Relaxed surfaces of HfCrB4 (Cmmm)

Miller indices refer to the conventional cell with roughly a = 7.1 Å, b = 9.1 Å, c = 3.2 Å. A slab's termination, or an adsorbate's site, needn't be the most stable one. Unless it was free, the lattice is the bulk crystal's, which may come from another functional.

A (131) slab (80 B, 20 Cr and 20 Hf atoms), relaxed in PBEsol:
120
Lattice="7.8077 0 0 -3.7877 12.6756 0 0 0 24.502" pbc="T T F"
B 5.61 1.682 7.618
B 0.611 4.799 7.56
B -0.778 5.679 7.618
B 3.716 8.02 7.618
B -1.283 11.137 7.56
B -2.672 12.017 7.618
Cr -1.091 3.647 7.781
Cr -2.984 9.985 7.781
B 3.067 3.483 7.925
B 1.173 9.821 7.925
Hf 3.273 0.988 7.966
Hf 1.379 7.325 7.966
B 4.674 3.048 8.164
B 2.78 9.385 8.164
B 7.152 1.643 8.312
B 2.131 4.866 8.293
Hf 4.602 5.639 8.297
B 5.258 7.981 8.312
B 0.237 11.204 8.293
Hf 2.708 11.977 8.297
B 0.837 0.789 8.425
Cr 1.111 2.953 8.432
B -1.057 7.127 8.425
Cr -0.783 9.29 8.432
B 5.678 3.739 9.614
B 3.784 10.077 9.614
B -0.673 2.833 9.663
B 2.439 5.954 9.67
B -2.567 9.171 9.663
B 0.545 12.292 9.67
Cr 5.391 1.591 9.804
Cr 3.497 7.929 9.804
B 1.779 1.447 9.882
B -0.115 7.785 9.882
Hf 0.019 5.229 9.992
Hf -1.875 11.566 9.992
B 3.354 0.952 10.396
Hf 3.242 3.535 10.389
B 1.461 7.29 10.396
Hf 1.348 9.873 10.389
Cr -0.23 0.868 10.463
Cr -2.124 7.206 10.463
B 0.804 2.816 10.551
B 3.894 5.907 10.575
B -1.089 9.153 10.551
B 2 12.245 10.575
B 5.365 5.036 10.657
B 3.471 11.374 10.657
B 4.345 1.688 11.72
B 2.452 8.026 11.72
B 5.805 0.795 11.778
B 3.912 7.133 11.778
B 1.096 3.892 11.852
Cr 2.14 5.848 11.895
B -0.798 10.23 11.852
Cr 0.246 12.186 11.895
Hf 6.477 3.18 12.043
B -1.454 5.748 11.985
Hf 4.583 9.517 12.043
B -3.348 12.086 11.985
Hf 1.884 1.475 12.459
B 0.114 5.244 12.517
Hf -0.01 7.813 12.459
B -1.78 11.582 12.517
Cr 4.327 5.145 12.607
Cr 2.434 11.482 12.607
B 7.266 0.763 12.65
B 2.556 3.86 12.724
B 5.372 7.101 12.65
B 0.662 10.198 12.724
B 4.016 2.967 12.782
B 2.122 9.305 12.782
B 1.103 5.957 13.845
B -0.791 12.294 13.845
B 2.574 5.085 13.927
B 0.68 11.423 13.927
B -0.251 1.839 13.951
Cr 0.784 3.786 14.039
B -2.144 8.177 13.951
Cr -1.11 10.124 14.039
Hf 5.12 1.12 14.113
B 5.007 3.702 14.106
Hf 3.226 7.458 14.113
B 3.113 10.04 14.106
Hf -1.359 5.764 14.51
Hf -3.252 12.102 14.51
B 6.583 3.208 14.62
B 4.689 9.546 14.62
Cr 2.971 3.064 14.698
Cr 1.077 9.402 14.698
B 1.227 1.822 14.839
B 4.029 5.039 14.832
B -0.667 8.16 14.839
B 2.135 11.377 14.832
B 2.683 0.916 14.888
B 0.789 7.253 14.888
Cr 7.251 1.702 16.07
B -0.283 3.865 16.077
Cr 5.357 8.04 16.07
B -2.177 10.203 16.077
B 1.21 3.012 16.19
Hf 1.866 5.354 16.205
B 4.337 6.126 16.209
B -0.684 9.35 16.19
Hf -0.028 11.692 16.205
B 2.443 12.464 16.209
B 3.688 1.607 16.338
B 1.794 7.945 16.338
Hf 5.089 3.667 16.536
Hf 3.195 10.005 16.536
B 5.295 1.172 16.577
B 3.401 7.51 16.577
Cr 1.644 1.007 16.721
Cr -0.249 7.345 16.721
B 2.751 2.973 16.884
B -0.562 5.313 16.884
B 5.857 6.194 16.942
B 0.858 9.31 16.884
B -2.456 11.651 16.884
B 3.963 12.531 16.942

A (221) slab (80 B, 20 Cr and 20 Hf atoms), relaxed in PBEsol:
120
Lattice="9.6098 0 0 4.3549 10.2739 0 0 0 24.4892" pbc="T T F"
B 9.939 0.855 7.64
B 9.145 2.319 7.608
B 3.229 4.902 7.576
B 7.312 5.992 7.64
B 6.517 7.456 7.608
B 10.212 10.039 7.576
Cr 7.834 0.712 7.849
Cr 5.206 5.849 7.849
B 4.584 2.288 7.892
Hf 2.226 2.714 7.936
B 11.566 7.425 7.892
Hf 9.208 7.851 7.936
B 5.884 1.316 8.188
B 4.486 3.904 8.153
B 3.257 6.453 8.188
B 11.468 9.04 8.153
Cr 3.961 0.391 8.348
Hf 7.028 3.568 8.323
B 9.546 3.819 8.327
Cr 10.943 5.528 8.348
Hf 4.401 8.705 8.323
B 6.919 8.955 8.327
B 1.76 0.296 8.396
B 8.743 5.433 8.396
B 7.054 1.339 9.642
B 4.427 6.476 9.642
B 10.689 3.812 9.692
B 5.261 4.84 9.652
B 8.062 8.948 9.692
B 12.243 9.977 9.652
B 2.528 1.207 9.828
Cr 3.121 4.784 9.766
B 9.511 6.344 9.828
Cr 10.103 9.921 9.766
Hf 9.615 1.59 9.993
Hf 6.988 6.727 9.993
Hf 4.822 2.419 10.379
B 2.274 2.801 10.397
Cr 8.726 4.407 10.432
Hf 11.804 7.556 10.379
B 9.256 7.938 10.397
Cr 6.098 9.544 10.432
B 3.734 0.194 10.486
B 10.716 5.331 10.486
B 7.322 2.696 10.626
B 4.694 7.833 10.626
B 6.532 4.306 10.662
B 13.514 9.443 10.662
B 4.908 0.222 11.742
B 3.089 3.744 11.717
B 2.281 5.359 11.742
B 10.071 8.881 11.717
B 8.51 2.71 11.856
Cr 10.511 3.644 11.886
B 5.882 7.847 11.856
Cr 7.884 8.781 11.886
B 0.362 0.106 11.959
B 7.344 5.243 11.959
Hf 7.438 0.489 12.057
Hf 4.81 5.625 12.057
Hf 2.622 1.307 12.433
Hf 9.604 6.444 12.433
B 9.698 1.689 12.53
B 7.07 6.826 12.53
Cr 6.531 3.289 12.603
B 8.532 4.223 12.634
Cr 3.904 8.426 12.603
B 5.905 9.36 12.634
B 5.151 1.574 12.747
B 12.134 6.711 12.747
B 4.344 3.189 12.773
B 11.326 8.326 12.773
B 10.51 2.627 13.828
B 7.883 7.764 13.828
B 9.721 4.237 13.863
B 7.093 9.374 13.863
B 6.326 1.602 14.003
B 3.698 6.739 14.003
Cr 8.316 2.526 14.057
B 5.159 4.132 14.092
Hf 2.611 4.513 14.111
Cr 5.689 7.663 14.057
B 12.141 9.269 14.092
Hf 9.593 9.65 14.111
Hf 0.444 0.206 14.496
Hf 7.427 5.343 14.496
B 7.532 0.589 14.661
Cr 4.311 2.149 14.723
B 4.904 5.726 14.661
Cr 11.294 7.285 14.723
B 3.006 0.457 14.847
B 2.171 2.093 14.837
B 6.353 3.121 14.797
B 9.988 5.594 14.847
B 9.154 7.23 14.837
B 3.726 8.258 14.797
Cr 6.099 1.405 16.141
B 8.299 1.499 16.093
Cr 3.472 6.542 16.141
B 5.672 6.636 16.093
B 7.496 3.114 16.162
Hf 10.014 3.365 16.166
B 4.868 8.251 16.162
Hf 7.387 8.502 16.166
B 4.176 0.48 16.301
B 2.947 3.029 16.336
B 11.158 5.617 16.301
B 9.929 8.166 16.336
Cr 2.226 1.084 16.64
Hf 5.207 4.218 16.553
B 2.848 4.644 16.597
Cr 9.208 6.22 16.64
Hf 12.189 9.355 16.553
B 9.831 9.781 16.597
B 9.73 0.941 16.849
B 7.103 6.078 16.849
B 4.203 2.031 16.913
B 7.897 4.614 16.881
B 11.185 7.168 16.913
B 5.27 9.751 16.881

A (010) slab (32 B, 8 Cr and 8 Hf atoms), relaxed in PBEsol:
48
Lattice="3.2346 0 0 0 7.1062 0 0 0 32.2603" pbc="T T F"
Hf 0 3.553 7.705
B 1.617 1.734 7.897
B 1.617 5.372 7.897
B 1.617 0 8.319
Cr 0 1.182 9.263
Cr 0 5.924 9.263
B 1.617 2.686 9.373
B 1.617 4.42 9.373
B 1.617 0 10.098
B 1.617 1.582 10.757
B 1.617 5.524 10.757
Hf 0 3.553 11.137
Hf 0 0 12.042
B 1.617 1.937 12.421
B 1.617 5.169 12.421
B 1.617 3.553 12.997
B 1.617 0.856 13.86
Cr 0 2.34 13.855
Cr 0 4.766 13.855
B 1.617 6.25 13.86
B 1.617 3.553 14.71
B 1.617 1.949 15.3
B 1.617 5.157 15.3
Hf 0 0 15.67
Hf 0 3.553 16.591
B 1.617 1.604 16.961
B 1.617 5.502 16.961
B 1.617 0 17.55
Cr 0 1.213 18.405
B 1.617 2.697 18.4
B 1.617 4.409 18.4
Cr 0 5.893 18.405
B 1.617 0 19.264
B 1.617 1.616 19.84
B 1.617 5.49 19.84
Hf 0 3.553 20.219
Hf 0 0 21.123
B 1.617 1.971 21.503
B 1.617 5.136 21.503
B 1.617 3.553 22.163
B 1.617 0.867 22.887
B 1.617 6.239 22.887
Cr 0 2.371 22.997
Cr 0 4.735 22.997
B 1.617 3.553 23.941
B 1.617 1.819 24.363
B 1.617 5.287 24.363
Hf 0 0 24.555

A (021) slab (64 B, 16 Cr and 16 Hf atoms), relaxed in PBEsol with the first 34 atoms held:
96
Lattice="7.1062 0 0 0 11.1588 0 0 0 25.5422" pbc="T T F"
B 0 3.463 10.899
B 3.553 9.043 10.899
B 1.604 3.942 11.24
B 5.502 3.942 11.24
B 1.949 9.521 11.24
B 5.158 9.521 11.24
Cr 1.211 1.829 11.721
Cr 5.895 1.829 11.721
Cr 2.342 7.408 11.721
Cr 4.764 7.408 11.721
B 1.949 5.295 12.203
B 5.158 5.295 12.203
B 1.604 10.875 12.203
B 5.502 10.875 12.203
B 0 0.195 12.543
B 3.553 5.774 12.543
Hf 3.553 3.305 12.771
Hf 0 8.884 12.771
B 2.695 0.891 13.039
B 4.411 0.891 13.039
B 0.858 6.471 13.039
B 6.248 6.471 13.039
Hf 0 4.058 13.307
Hf 3.553 9.637 13.307
B 0 1.588 13.535
B 3.553 7.168 13.535
B 1.604 2.067 13.875
B 5.502 2.067 13.875
B 1.949 7.646 13.875
B 5.158 7.646 13.875
Cr 2.342 5.533 14.357
Cr 4.764 5.533 14.357
Cr 1.211 11.113 14.357
Cr 5.895 11.113 14.357
Hf 0 1.42 7.716
B 0.817 10.277 7.929
B 6.289 10.277 7.929
B 2.729 4.582 7.97
B 4.378 4.582 7.97
Hf 3.553 2.341 8.199
Hf 0 7.967 8.219
B 0 5.283 8.267
B 3.553 10.808 8.262
B 1.998 0.239 8.442
B 5.109 0.239 8.442
B 1.56 5.781 8.553
B 5.546 5.781 8.553
Cr 1.187 3.742 9.074
Cr 5.919 3.742 9.074
Cr 2.34 9.355 9.117
Cr 4.767 9.355 9.117
B 1.945 7.218 9.449
B 5.161 7.218 9.449
B 1.632 1.604 9.53
B 5.474 1.604 9.53
B 3.553 7.694 9.817
B 0 2.051 9.918
Hf 3.553 5.251 10.149
Hf 0 10.742 10.196
B 2.684 2.764 10.412
B 4.422 2.764 10.412
B 0.864 8.324 10.433
B 6.242 8.324 10.433
Hf 3.553 0.371 10.701
Hf 0 5.937 10.695
B 1.941 3.432 14.843
B 5.165 3.432 14.843
B 1.6 9.001 14.82
B 5.506 9.001 14.82
B 3.553 3.935 15.17
B 0 9.497 15.156
Hf 3.553 1.429 15.33
Hf 0 6.926 15.369
B 2.704 10.192 15.637
B 4.402 10.192 15.637
B 0.858 4.579 15.733
B 6.248 4.579 15.733
Hf 0 2.127 15.944
Hf 3.553 7.743 15.974
B 3.553 5.305 16.272
B 0 10.865 16.256
B 1.611 0.195 16.575
B 5.495 0.195 16.575
B 1.915 5.776 16.562
B 5.191 5.776 16.562
Cr 2.402 3.606 16.928
Cr 4.704 3.606 16.928
Cr 1.222 9.227 16.877
Cr 5.884 9.227 16.877
B 1.529 7.271 17.286
B 5.578 7.271 17.286
B 2.063 1.605 17.358
B 5.043 1.605 17.358
B 0 7.83 17.673
B 3.553 2.101 17.832
Hf 3.553 10.781 17.817
